Relaxed surfaces of HBr (Pnma)

Miller indices refer to the conventional cell with roughly a = 5.5 Å, b = 6.0 Å, c = 5.3 Å. A slab's termination, or an adsorbate's site, needn't be the most stable one. Unless it was free, the lattice is the bulk crystal's, which may come from another functional.

A (010) slab (8 Br and 8 H atoms), relaxed in r2SCAN+D4:
16
Lattice="5.4112 0 0 0 5.3239 0 0 0 23.3027" pbc="T T F"
Br 1.33 2.678 6.932
Br 4.036 5.307 6.932
H 3.008 1.003 6.954
H 0.302 1.659 6.954
Br 1.37 0.02 10.087
Br 4.075 2.642 10.087
H 5.097 3.668 10.081
H 2.392 4.318 10.081
H 3.02 1.006 13.222
H 0.314 1.656 13.222
Br 1.336 2.682 13.216
Br 4.041 5.304 13.216
H 5.109 3.665 16.349
H 2.403 4.321 16.349
Br 1.375 0.017 16.371
Br 4.081 2.645 16.371

A (010) slab (8 Br and 8 H atoms), relaxed in r2SCAN+D4:
16
Lattice="5.4112 0 0 0 5.3239 0 0 0 26.4369" pbc="T T F"
Br 1.31 2.764 6.834
H 0.293 2.06 7.534
Br 4.094 2.652 10.022
H 2.373 4.334 9.986
Br 1.366 0.039 10.112
H 5.114 3.678 10.099
H 3.031 1.004 13.194
H 0.325 1.658 13.243
Br 1.348 2.682 13.221
Br 4.054 5.303 13.215
Br 4.072 2.623 16.325
H 2.408 4.308 16.338
Br 1.388 0.01 16.415
H 5.078 3.652 16.451
H 2.999 0.602 18.903
Br 4.016 5.222 19.603

A (021) slab (16 Br and 16 H atoms), relaxed in r2SCAN+D4:
32
Lattice="5.4112 0 0 0 12.356 0 0 0 24.7244" pbc="T T F"
Br 1.373 0.746 6.924
H 2.389 12.238 7.484
H 5.112 11.689 7.814
Br 1.337 4.692 8.274
Br 4.082 10.799 8.312
H 0.33 3.806 8.811
H 3 3.243 9.127
Br 4.033 2.359 9.632
Br 1.37 8.586 9.66
H 2.391 7.709 10.191
H 5.113 7.14 10.499
Br 1.334 0.107 11.012
Br 4.082 6.25 10.995
H 0.311 11.58 11.534
H 3.016 11.017 11.864
Br 1.373 3.992 12.336
Br 4.039 10.136 12.388
H 2.395 3.111 12.861
H 5.1 2.548 13.19
Br 4.078 1.666 13.712
Br 1.329 7.878 13.729
H 0.298 6.989 14.226
H 3.021 6.42 14.533
Br 4.041 5.542 15.065
Br 1.378 11.769 15.092
H 2.411 10.886 15.598
H 5.081 10.322 15.913
Br 1.329 3.33 16.412
Br 4.074 9.436 16.45
H 0.299 2.439 16.911
H 3.022 1.89 17.241
Br 4.038 1.027 17.8

A (111) slab (16 Br and 16 H atoms), relaxed in r2SCAN+D4:
32
Lattice="7.5911 0 0 -3.8573 7.3278 0 0 0 26.112" pbc="T T F"
H -0.302 2.055 7.908
Br 6.839 0.692 7.972
H 1.607 0.429 8.143
H 2.339 3.985 8.134
Br 0.926 4.266 8.134
Br 3.045 0.564 8.156
Br 4.793 4.244 8.184
H 4.811 3.536 9.449
H -0.832 6.702 10.205
Br 1.117 2.299 11.41
Br 4.899 2.268 11.431
H 6.349 2.269 11.413
Br -0.866 5.944 11.439
H 1.514 5.925 11.465
Br 2.961 5.93 11.461
H 1.125 1.52 12.636
H 2.979 4.74 13.476
H 2.59 0.335 14.647
Br 1.143 0.33 14.651
Br 4.97 0.316 14.673
Br -0.795 3.991 14.681
Br 2.987 3.961 14.702
H 5.347 3.991 14.699
H 1.079 6.886 15.907
H -0.707 2.724 16.663
Br -0.689 2.016 17.928
Br 3.178 1.994 17.978
H 1.766 2.275 17.978
Br 1.059 5.696 17.956
H 2.497 5.83 17.969
Br -2.735 5.568 18.14
H 4.407 4.205 18.204

A (110) slab (12 Br and 12 H atoms), relaxed in r2SCAN+D4:
24
Lattice="5.3239 0 0 0 8.281 0 0 0 25.7114" pbc="T T F"
H 3.065 4.234 7.519
Br 2.76 5.634 7.466
Br 2.764 1.658 7.666
H 1.695 2.098 8.53
H 4.433 6.627 8.972
Br 0.017 3.245 9.816
Br 0.035 7.381 9.781
H 1.036 3.953 10.565
H 3.662 0.164 11.027
Br 2.657 0.856 11.81
Br 2.709 5.022 11.841
H 1.685 5.7 12.608
H 4.347 1.931 13.103
Br 0.047 2.609 13.87
Br 5.319 6.774 13.902
H 1 7.467 14.685
H 3.698 3.678 15.146
Br 2.696 0.25 15.93
Br 2.679 4.386 15.895
H 1.771 1.004 16.74
H 4.357 5.533 17.181
Br 0.102 5.973 18.046
Br 0.098 1.996 18.245
H 0.403 3.397 18.192

A (121) slab (20 Br and 20 H atoms), relaxed in r2SCAN+D4 with the first 13 atoms held:
40
Lattice="7.5911 0 0 -0.1234 9.844 0 0 0 26.0016" pbc="T T F"
Br 4.758 4.238 11.802
Br 0.991 4.26 11.783
H 6.205 4.25 11.792
H 6.593 8.831 12.073
H 0.998 3.144 12.705
H 1.386 7.725 12.987
Br 2.834 7.737 12.977
Br 6.601 7.715 12.995
Br 1.024 1.312 14.218
H 2.472 1.324 14.208
Br 4.848 1.334 14.2
H 2.859 5.905 14.49
H 4.855 0.218 15.122
Br 0.635 0.453 6.87
H 0.61 9.327 7.916
Br 6.516 3.715 7.952
H 1.369 3.814 8.136
Br 2.808 3.767 8.108
H 6.19 5.09 8.18
H 2.311 7.132 9.291
Br 4.801 7.114 9.346
Br 0.877 7.181 9.389
H 2.839 1.926 9.58
H 4.725 6.059 10.342
Br 2.867 0.795 10.489
H 5.247 0.82 10.611
Br 6.694 0.8 10.63
Br 2.87 4.76 15.376
H 5.248 4.808 15.404
Br 6.695 4.819 15.41
Br 1.047 8.236 16.632
H 6.206 8.189 16.603
Br 4.765 8.23 16.651
H 6.697 2.984 16.903
H 1.177 7.066 17.468
H 1.446 1.86 17.806
Br 6.653 1.879 17.834
Br 2.876 2.054 17.882
H 2.018 4.283 18.611
Br 1.279 5.363 19.209

A (210) slab (20 Br and 20 H atoms), relaxed in r2SCAN+D4:
40
Lattice="5.3239 0 0 0 13.6549 0 0 0 25.0475" pbc="T T F"
Br 2.737 0.621 6.897
Br 5.248 7.448 6.897
H 2.963 3 7.519
H 5.022 9.827 7.519
H 1.673 0.758 7.865
H 0.989 7.585 7.865
Br 2.699 4.345 7.957
Br 5.287 11.173 7.957
Br 5.321 1.265 9.455
Br 2.665 8.093 9.455
H 4.376 4.758 9.672
H 3.61 11.586 9.672
H 1.028 1.655 10.4
H 1.634 8.483 10.4
Br 5.31 5.207 10.677
Br 2.675 12.035 10.677
Br 2.701 2.32 11.91
Br 5.285 9.147 11.91
H 3.634 5.831 12.187
H 4.352 12.658 12.187
H 1.69 2.747 12.861
H 0.972 9.574 12.861
Br 2.623 6.257 13.138
Br 0.039 13.085 13.138
Br 0.014 3.37 14.371
Br 2.648 10.198 14.371
H 3.69 0.095 14.648
H 4.296 6.922 14.648
H 0.948 3.819 15.376
H 1.714 10.647 15.376
Br 2.659 0.485 15.592
Br 0.003 7.312 15.592
Br 2.625 4.232 17.09
Br 0.037 11.06 17.09
H 4.335 0.992 17.183
H 3.651 7.819 17.183
H 2.361 5.578 17.528
H 0.301 12.405 17.528
Br 0.076 1.129 18.151
Br 2.586 7.957 18.151

A (120) slab (16 Br and 16 H atoms), relaxed in r2SCAN+D4:
32
Lattice="5.3239 0 0 0 12.5067 0 0 0 24.4327" pbc="T T F"
Br 5.299 0.97 7.256
Br 2.764 7.457 7.392
H 4.892 12.18 7.704
H 1.673 8.215 7.923
H 3.6 2.454 8.333
Br 2.69 3.493 8.74
Br 5.248 9.835 8.846
H 0.977 10.623 9.454
H 4.364 4.943 9.617
Br 0.038 5.839 10.16
Br 2.668 12.103 10.234
H 1.654 0.534 10.674
H 3.66 7.29 10.982
Br 5.312 1.964 11.524
Br 2.643 8.161 11.534
H 1.017 2.864 12.007
H 4.307 9.582 12.425
Br 2.681 4.285 12.898
Br 0.012 10.482 12.909
H 1.664 5.156 13.451
H 3.67 11.912 13.759
Br 2.656 0.343 14.199
Br 5.286 6.607 14.273
H 0.96 7.504 14.816
H 4.347 1.824 14.979
Br 0.076 2.611 15.587
Br 2.634 8.954 15.693
H 1.723 9.992 16.099
H 3.651 4.232 16.51
H 0.432 0.266 16.729
Br 2.56 4.99 17.041
Br 0.025 11.476 17.177
